Relaxed surfaces of SnTiO3B2N2 (P312)

Miller indices refer to the conventional cell with roughly a = 5.0 Å, c = 11.3 Å. A slab's termination, or an adsorbate's site, needn't be the most stable one. Unless it was free, the lattice is the bulk crystal's, which may come from another functional.

A (0001) slab (4 B, 4 N, 6 O, 2 Sn and 2 Ti atoms), relaxed in r2SCAN with the first 4 atoms held:
18
Lattice="5.0227 0 0 -2.5113 4.3498 0 0 0 23.0544" pbc="T T F"
O 1.781 0 10.648
O -0.89 1.542 10.648
O 1.621 2.808 10.648
Sn 0 0 11.795
Sn 0 0 7.349
O 3.243 0 8.497
O 0.89 1.542 8.497
O -1.621 2.808 8.497
Ti 2.511 1.45 9.573
Ti 0 2.9 9.573
B 1.255 0.725 15.68
B 3.767 0.725 15.68
N 2.511 1.45 15.676
N 0 1.45 15.685
B 0 2.9 15.684
B 2.511 2.9 15.68
N -1.256 3.625 15.685
N 1.256 3.625 15.685
